Relaxed structures: Fm-3m Ag(110) on P42/nmc Nb4O5(100)

8 cells of Ag(110) on 3 of Nb4O5(100), with [001] along [01-1]; the film is strained by +1.8% and −0.3% in the plane and −0.3% along its normal. The learned potential PET-MAD placed the film on the substrate, for up to three pairs of terminations. DFT then relaxed up to 6 Å on each side of the interface, with the rest of the substrate held and the rest of the film rigid, and the same atoms of each slab alone.

The interface (Ag64Nb48O60), relaxed in r2SCAN+rVV10:
172
Lattice="4.8001 6.6448 0 -9.6003 6.6448 0 0 0 38.4" pbc="T T F"
O -0.077 1.556 7.303
O -4.874 5.09 7.297
O -0.074 5.09 7.297
O -4.877 8.201 7.303
O -0.077 8.201 7.303
O -4.874 11.735 7.297
Nb -0.965 3.324 7.628
Nb -5.766 9.969 7.628
Nb -0.965 9.969 7.628
O -2.398 1.931 7.771
O -2.397 4.71 7.775
O 2.403 4.71 7.775
O -7.199 8.576 7.771
O -2.398 8.576 7.771
O -2.397 11.355 7.775
Nb -6.179 6.645 7.901
Nb -1.379 6.645 7.901
Nb 3.421 6.645 7.901
Nb -3.769 5.304 9.119
Nb 1.031 5.304 9.119
Nb -8.569 7.984 9.119
Nb -3.769 7.984 9.119
Nb 1.032 7.984 9.119
Nb -3.769 11.949 9.119
O -4.766 3.32 9.245
O 0.034 3.32 9.245
O -4.766 9.965 9.245
Nb -6.186 6.647 10.513
Nb -1.386 6.647 10.513
Nb 3.414 6.647 10.513
O -2.393 1.884 10.596
O -2.393 4.763 10.598
O 2.407 4.763 10.598
O -7.194 8.529 10.596
O -2.393 8.529 10.596
O -2.393 11.408 10.598
O 0.012 1.435 11.056
O -4.789 5.211 11.055
O 0.011 5.211 11.055
O -4.788 8.079 11.056
O 0.012 8.079 11.056
O -4.789 11.856 11.055
Nb -1.008 3.323 11.193
Nb -5.808 9.968 11.193
Nb -1.008 9.968 11.193
Nb 1.415 1.964 12.491
Nb -3.385 4.681 12.491
Nb 1.415 4.681 12.491
O -7.2 6.645 12.491
O -2.4 6.645 12.491
O 2.4 6.645 12.491
Nb -3.385 8.609 12.491
Nb 1.416 8.609 12.491
Nb -3.385 11.325 12.491
Nb -0.985 3.322 13.849
Nb -5.785 9.967 13.849
Nb -0.985 9.967 13.849
O 0 1.418 13.908
O -4.8 5.227 13.908
O 0 5.227 13.908
O -4.8 8.062 13.908
O 0 8.062 13.908
O -4.8 11.872 13.908
O -2.396 1.902 14.39
O -2.4 4.744 14.398
O 2.412 4.751 14.375
Nb 3.403 6.649 14.423
O -7.199 8.54 14.4
O -2.401 8.548 14.403
O -2.4 11.39 14.402
Nb -6.217 6.643 14.464
Nb -1.426 6.648 14.452
Nb -3.81 5.293 15.818
Nb 1.001 5.318 15.765
Nb -8.597 7.999 15.828
Nb -3.804 8.003 15.831
Nb 0.993 7.993 15.8
Nb -3.804 11.908 15.837
O -0.022 3.314 15.856
O -4.834 9.96 15.885
O -0.057 9.969 15.893
O 2.486 4.728 17.096
Nb 3.495 6.645 17.121
O -2.343 1.893 17.161
O -2.359 4.716 17.207
Nb -6.194 6.63 17.216
Nb -1.401 6.633 17.176
O -2.363 8.539 17.244
O -7.163 8.553 17.213
O -2.365 11.344 17.239
O 0.059 5.216 17.644
Nb -0.922 3.292 17.742
O -4.752 5.228 17.742
O 0.032 8.043 17.745
O 0.062 1.434 17.77
O -4.77 8.05 17.758
Nb -5.756 9.961 17.833
Nb -0.921 9.954 17.803
O -4.765 11.857 17.782
Nb 1.583 4.903 18.962
O -7.426 6.648 18.976
O -2.566 6.66 19.013
O 2.441 6.658 19.019
Nb -3.284 4.713 19.135
Nb 1.538 8.534 19.063
Nb -3.349 8.509 19.173
Nb -8.01 8.552 19.188
Nb -3.316 11.275 19.152
Ag -0.712 3.846 20.335
Ag -0.741 10.282 20.531
Ag -5.575 9.602 20.618
Ag -0.225 6.503 20.896
Ag -0.548 1.149 21.082
Ag -6.981 5.826 21.425
Ag -3.036 2.929 21.529
Ag 1.823 4.28 21.525
Ag -4.678 7.269 21.855
Ag -3.081 9.768 21.927
Ag -2.551 5.516 22.194
Ag -5.062 11.887 22.264
Ag -7.582 8.323 22.363
Ag 2 6.902 22.515
Ag -0.575 8.548 22.667
Ag -0.485 3.45 22.913
Ag -5.079 4.636 23.457
Ag -5.233 9.343 23.837
Ag -0.399 0.913 23.99
Ag -7.599 5.957 24.039
Ag -0.372 6.03 23.985
Ag -2.86 7.684 23.975
Ag 2.051 4.36 24.142
Ag -2.888 2.67 24.162
Ag -2.832 5.195 25.341
Ag -5.212 6.822 25.34
Ag -2.761 10.146 25.319
Ag 2.013 6.828 25.444
Ag -7.587 8.474 25.36
Ag -0.445 8.518 25.448
Ag -5.159 11.763 25.397
Ag -0.396 3.505 25.55
Ag -0.393 1.012 26.868
Ag -2.793 2.674 26.868
Ag -5.193 4.335 26.868
Ag 2.007 4.335 26.868
Ag -7.593 5.996 26.868
Ag -0.393 5.996 26.868
Ag -2.793 7.657 26.868
Ag -5.193 9.318 26.868
Ag -0.391 3.502 28.282
Ag -2.791 5.163 28.282
Ag -5.191 6.825 28.282
Ag 2.009 6.825 28.282
Ag -7.591 8.486 28.282
Ag -0.391 8.486 28.282
Ag -2.791 10.147 28.282
Ag -5.191 11.808 28.282
Ag -0.392 1.01 29.779
Ag -2.792 2.671 29.779
Ag -5.192 4.332 29.779
Ag 2.008 4.332 29.779
Ag -7.592 5.993 29.779
Ag -0.392 5.993 29.779
Ag -2.792 7.654 29.779
Ag -5.192 9.316 29.779
Ag -0.394 3.501 31.086
Ag -2.794 5.162 31.086
Ag -5.194 6.823 31.086
Ag 2.006 6.823 31.086
Ag -7.595 8.484 31.086
Ag -0.394 8.484 31.086
Ag -2.794 10.146 31.086
Ag -5.194 11.807 31.086

The strained slab of Fm-3m Ag(110) alone (Ag64), relaxed in r2SCAN+rVV10:
64
Lattice="4.8001 6.6448 0 -9.6003 6.6448 0 0 0 23.04" pbc="T T F"
Ag -0.356 1.014 6.582
Ag -2.763 2.67 6.58
Ag -5.16 4.329 6.58
Ag 2.037 4.329 6.579
Ag -7.558 5.995 6.58
Ag -0.357 5.996 6.58
Ag -2.759 7.658 6.58
Ag -5.16 9.315 6.58
Ag -0.361 3.504 7.888
Ag -2.757 5.165 7.884
Ag -5.157 6.823 7.885
Ag 2.045 6.823 7.884
Ag -7.557 8.485 7.89
Ag -0.36 8.485 7.892
Ag -2.759 10.149 7.888
Ag -5.16 11.809 7.884
Ag -0.36 1.01 9.391
Ag -2.758 2.671 9.39
Ag -5.157 4.336 9.389
Ag 2.043 4.334 9.39
Ag -7.559 5.995 9.389
Ag -0.357 5.995 9.389
Ag -2.762 7.656 9.389
Ag -5.159 9.316 9.389
Ag -0.358 3.503 10.797
Ag -2.758 5.164 10.797
Ag -5.161 6.825 10.797
Ag 2.04 6.825 10.798
Ag -7.56 8.487 10.797
Ag -0.36 8.487 10.798
Ag -2.758 10.149 10.795
Ag -5.158 11.808 10.797
Ag -0.359 1.011 12.242
Ag -2.759 2.672 12.242
Ag -5.159 4.334 12.242
Ag 2.041 4.334 12.242
Ag -7.559 5.995 12.242
Ag -0.359 5.995 12.242
Ag -2.759 7.656 12.242
Ag -5.159 9.317 12.242
Ag -0.357 3.501 13.656
Ag -2.757 5.162 13.656
Ag -5.157 6.824 13.656
Ag 2.043 6.824 13.656
Ag -7.557 8.485 13.656
Ag -0.357 8.485 13.656
Ag -2.757 10.146 13.656
Ag -5.157 11.807 13.656
Ag -0.358 1.008 15.154
Ag -2.758 2.67 15.154
Ag -5.158 4.331 15.154
Ag 2.042 4.331 15.154
Ag -7.558 5.992 15.154
Ag -0.358 5.992 15.154
Ag -2.758 7.653 15.154
Ag -5.158 9.315 15.154
Ag -0.36 3.5 16.46
Ag -2.76 5.161 16.46
Ag -5.16 6.822 16.46
Ag 2.04 6.822 16.46
Ag -7.56 8.483 16.46
Ag -0.36 8.483 16.46
Ag -2.76 10.145 16.46
Ag -5.16 11.806 16.46

The interface (Ag64Nb48O60), relaxed in r2SCAN+rVV10:
172
Lattice="4.8001 6.6448 0 -9.6003 6.6448 0 0 0 38.4" pbc="T T F"
O -8.12 6.622 6.883
O -3.32 6.622 6.883
O 1.48 6.622 6.883
Nb -3.253 4.892 7.839
Nb 1.548 4.892 7.839
Nb -8.05 8.342 7.844
Nb -3.25 8.342 7.844
Nb 1.55 8.342 7.844
Nb -3.253 11.537 7.839
Nb -0.889 3.324 8.931
Nb -5.69 9.969 8.931
Nb -0.889 9.969 8.931
O 0.016 1.414 9.081
O -4.779 5.229 9.083
O 0.021 5.229 9.083
O -4.784 8.059 9.081
O 0.017 8.059 9.081
O -4.779 11.874 9.083
O -2.324 1.943 9.661
O -2.328 4.702 9.657
O 2.473 4.702 9.657
Nb -6.242 6.644 9.723
Nb -1.442 6.644 9.723
Nb 3.358 6.644 9.723
O -7.124 8.588 9.661
O -2.324 8.588 9.661
O -2.328 11.347 9.657
O -0.112 3.321 10.908
O -4.912 9.966 10.908
O -0.112 9.966 10.908
Nb -3.812 5.282 11.022
Nb 0.989 5.282 11.022
Nb -8.612 8.006 11.02
Nb -3.811 8.006 11.02
Nb 0.989 8.006 11.02
Nb -3.812 11.927 11.022
O -2.402 1.902 12.423
O -2.4 4.745 12.425
O 2.4 4.745 12.425
Nb -6.224 6.647 12.358
Nb -1.423 6.647 12.358
Nb 3.377 6.647 12.358
O -7.202 8.547 12.423
O -2.402 8.547 12.423
O -2.4 11.39 12.425
O 0 1.418 12.898
O -4.8 5.227 12.898
O 0 5.227 12.898
O -4.8 8.062 12.898
O 0 8.062 12.898
O -4.8 11.872 12.898
Nb -0.985 3.322 12.957
Nb -5.785 9.967 12.957
Nb -0.985 9.967 12.957
Nb 1.415 1.964 14.315
Nb -3.385 4.681 14.315
Nb 1.415 4.681 14.315
O -7.2 6.645 14.315
O -2.4 6.645 14.315
O 2.4 6.645 14.315
Nb -3.385 8.609 14.315
Nb 1.416 8.609 14.315
Nb -3.385 11.325 14.315
Nb -1.002 3.321 15.629
Nb -5.796 9.967 15.638
Nb -0.999 9.966 15.626
O 0.004 1.428 15.747
O -4.799 5.221 15.744
O 0.004 5.213 15.743
O -4.799 8.074 15.745
O 0.005 8.067 15.736
O -4.795 11.86 15.745
O -2.396 1.9 16.213
O -2.397 4.746 16.2
O 2.405 4.741 16.205
O -7.199 8.547 16.206
O -2.395 8.543 16.201
O -2.396 11.386 16.219
Nb -6.218 6.646 16.295
Nb -1.409 6.643 16.285
Nb 3.388 6.643 16.288
O -0.05 3.327 17.648
O 0.008 9.951 17.62
Nb -3.794 5.308 17.659
Nb 1.006 5.287 17.666
Nb -8.592 7.991 17.669
Nb -3.8 8.004 17.66
Nb 0.998 7.974 17.663
O -4.887 9.972 17.681
Nb -3.803 11.946 17.67
O -2.38 4.649 18.935
Nb 3.362 6.643 18.945
O -2.378 8.64 18.925
O -2.404 1.925 19.011
O 2.43 4.677 18.969
Nb -6.223 6.65 18.952
Nb -1.417 6.641 18.953
O -7.174 8.621 18.971
O -2.404 11.358 19.018
Nb -1.023 3.285 19.344
Nb -1.015 9.985 19.288
O -4.857 5.16 19.44
O -0.055 5.154 19.439
O -0.057 8.111 19.449
Nb -5.813 9.99 19.433
O -0.056 1.489 19.456
O -4.843 8.15 19.454
O -4.85 11.805 19.485
Ag 1.863 2.632 21.611
Ag -2.848 5.982 21.586
Ag 1.915 7.648 21.567
Ag -2.826 10.983 21.617
Ag -5.261 7.636 21.686
Ag -5.213 12.706 21.688
Ag -0.381 4.393 21.763
Ag -0.428 9.334 21.838
Ag -5.286 10.157 22.804
Ag -2.815 3.515 22.94
Ag -0.493 1.869 22.967
Ag -5.244 5.191 22.997
Ag 1.994 5.196 22.966
Ag -7.642 6.824 23.005
Ag -0.47 6.837 23.046
Ag -2.872 8.48 22.954
Ag 1.929 2.693 24.439
Ag -2.876 6.006 24.435
Ag 1.917 7.675 24.423
Ag -2.892 10.969 24.437
Ag -0.432 4.355 24.516
Ag -5.254 7.683 24.462
Ag -5.236 12.656 24.451
Ag -0.448 9.34 24.551
Ag -5.276 10.167 25.837
Ag -0.476 1.846 25.876
Ag -2.848 3.525 25.868
Ag -5.274 5.19 25.889
Ag 1.96 5.189 25.88
Ag -7.658 6.844 25.891
Ag -0.473 6.84 25.909
Ag -2.869 8.497 25.879
Ag 1.935 2.69 27.332
Ag -0.465 4.351 27.332
Ag -2.865 6.013 27.332
Ag 4.335 6.013 27.332
Ag -5.265 7.674 27.332
Ag 1.936 7.674 27.332
Ag -0.465 9.335 27.332
Ag -2.865 10.996 27.332
Ag -0.463 1.858 28.746
Ag -2.863 3.519 28.746
Ag -5.263 5.18 28.746
Ag 1.938 5.18 28.746
Ag -7.663 6.842 28.746
Ag -0.463 6.842 28.746
Ag -2.863 8.503 28.746
Ag -5.263 10.164 28.746
Ag 1.936 2.688 30.243
Ag -0.464 4.349 30.243
Ag -2.864 6.01 30.243
Ag 4.336 6.01 30.243
Ag -5.264 7.671 30.243
Ag 1.936 7.671 30.243
Ag -0.464 9.332 30.243
Ag -2.864 10.994 30.243
Ag -0.466 1.857 31.55
Ag -2.866 3.518 31.55
Ag -5.266 5.179 31.55
Ag 1.934 5.179 31.55
Ag -7.666 6.84 31.55
Ag -0.466 6.84 31.55
Ag -2.866 8.501 31.55
Ag -5.266 10.162 31.55

The interface (Ag64Nb48O60), relaxed in r2SCAN+rVV10:
172
Lattice="4.8001 6.6448 0 -9.6003 6.6448 0 0 0 38.4" pbc="T T F"
O -2.609 5.024 6.85
O 2.191 5.024 6.85
O -7.424 8.257 6.836
O -2.624 8.257 6.836
O 2.177 8.257 6.836
O -2.609 11.669 6.85
Nb -6.469 6.647 7.131
Nb -1.669 6.647 7.131
Nb 3.131 6.647 7.131
Nb 1.038 1.439 8.43
O -4.585 3.322 8.43
O 0.215 3.322 8.43
Nb -3.761 5.188 8.432
Nb 1.039 5.188 8.432
Nb -3.762 8.084 8.43
Nb 1.038 8.084 8.43
O -4.585 9.966 8.43
Nb -3.761 11.833 8.432
O -2.407 1.901 9.849
O -2.403 4.748 9.85
O 2.397 4.748 9.85
Nb -6.201 6.65 9.79
Nb -1.4 6.65 9.79
Nb 3.4 6.65 9.79
O -7.207 8.546 9.849
O -2.407 8.546 9.849
O -2.403 11.393 9.85
O -0.015 1.419 10.376
Nb -0.939 3.323 10.389
O -4.816 5.228 10.375
O -0.016 5.228 10.375
O -4.815 8.064 10.376
O -0.015 8.064 10.376
Nb -5.739 9.968 10.389
Nb -0.939 9.968 10.389
O -4.816 11.872 10.375
Nb -3.381 4.686 11.761
Nb 1.419 4.686 11.761
O -7.205 6.644 11.758
O -2.405 6.644 11.758
O 2.395 6.644 11.758
Nb -8.181 8.603 11.761
Nb -3.381 8.603 11.761
Nb 1.419 8.603 11.761
Nb -3.381 11.33 11.761
Nb -0.985 3.322 13.111
Nb -5.785 9.967 13.111
Nb -0.985 9.967 13.111
O 0 1.418 13.171
O -4.8 5.227 13.171
O 0 5.227 13.171
O -4.8 8.062 13.171
O 0 8.062 13.171
O -4.8 11.872 13.171
O -2.4 1.905 13.658
O -2.4 4.74 13.658
O 2.4 4.74 13.658
Nb -6.216 6.645 13.717
Nb -1.415 6.645 13.717
Nb 3.385 6.645 13.717
O -7.2 8.55 13.658
O -2.4 8.55 13.658
O -2.4 11.385 13.658
Nb 0.969 1.35 15.071
O 0.017 3.327 15.071
Nb -3.826 5.283 15.07
Nb 0.986 5.296 15.057
Nb -3.815 7.994 15.071
Nb 0.979 8.014 15.073
O -4.797 9.956 15.088
O -0.023 9.966 15.098
Nb -3.823 11.912 15.087
O 2.418 4.74 16.437
Nb -1.426 6.652 16.433
Nb 3.388 6.651 16.431
O -2.396 1.893 16.456
O -2.393 4.759 16.455
Nb -6.244 6.631 16.453
O -7.215 8.528 16.477
O -2.408 8.551 16.502
O -2.43 11.384 16.523
O 0.017 5.214 16.946
O -0.006 1.435 16.956
Nb -1.006 3.328 17.016
O -4.801 5.217 16.969
O -4.778 8.059 16.966
O -0.003 8.092 16.985
Nb -5.824 9.915 17.03
O -4.813 11.816 17.008
Nb -1.018 9.987 17.078
Nb -3.378 4.734 18.389
Nb 1.443 4.872 18.355
O -7.45 6.608 18.395
O -2.493 6.638 18.419
O 2.288 6.674 18.396
Nb -8.19 8.569 18.434
Nb 1.367 8.56 18.402
Nb -3.346 8.402 18.452
Nb -3.47 11.476 18.518
Nb -0.789 3.468 19.615
O -4.834 8.017 19.611
O -0.049 1.647 19.687
O -4.768 5.14 19.725
O 0.07 5.221 19.652
Nb -5.754 9.716 19.671
Nb -0.814 10.02 19.747
O -4.995 11.599 19.651
O 0.103 8.238 19.808
Ag -5.943 6.419 21.424
Ag -3.248 9.772 21.369
Ag -3.256 4.624 21.549
Ag 1.294 6.304 21.622
Ag -8.218 8.125 21.557
Ag -1.208 7.818 21.673
Ag -5.862 11.503 21.822
Ag -1.145 2.955 22.143
Ag -5.817 8.883 22.843
Ag -3.536 7.159 22.95
Ag -1.01 10.539 22.882
Ag -3.39 12.209 22.941
Ag 1.38 3.872 23.035
Ag 1.202 8.766 23.026
Ag -1.073 5.511 23.122
Ag 3.708 7.159 23.187
Ag -3.496 4.66 24.444
Ag -5.851 6.37 24.373
Ag -8.266 8.023 24.44
Ag -3.48 9.679 24.354
Ag 1.301 6.333 24.488
Ag -1.124 8.028 24.48
Ag -5.818 11.297 24.542
Ag -1.038 3.019 24.728
Ag 1.375 3.86 25.935
Ag -3.49 7.178 25.888
Ag -5.869 8.807 25.874
Ag 1.297 8.83 25.922
Ag -1.098 10.517 25.864
Ag -3.433 12.168 25.884
Ag -1.094 5.55 25.955
Ag 3.722 7.139 25.984
Ag -1.075 3.024 27.371
Ag -3.475 4.685 27.371
Ag -5.875 6.346 27.371
Ag 1.325 6.346 27.371
Ag -8.275 8.007 27.371
Ag -1.075 8.007 27.371
Ag -3.475 9.669 27.371
Ag -5.875 11.33 27.371
Ag 1.327 3.853 28.785
Ag -1.073 5.514 28.785
Ag -3.473 7.175 28.785
Ag 3.727 7.175 28.785
Ag -5.873 8.836 28.785
Ag 1.327 8.836 28.785
Ag -1.073 10.498 28.785
Ag -3.473 12.159 28.785
Ag -1.074 3.021 30.282
Ag -3.474 4.682 30.282
Ag -5.874 6.344 30.282
Ag 1.326 6.344 30.282
Ag -8.274 8.005 30.282
Ag -1.074 8.005 30.282
Ag -3.474 9.666 30.282
Ag -5.874 11.327 30.282
Ag 1.324 3.851 31.589
Ag -1.076 5.512 31.589
Ag -3.476 7.173 31.589
Ag 3.724 7.173 31.589
Ag -5.876 8.835 31.589
Ag 1.324 8.835 31.589
Ag -1.076 10.496 31.589
Ag -3.476 12.157 31.589
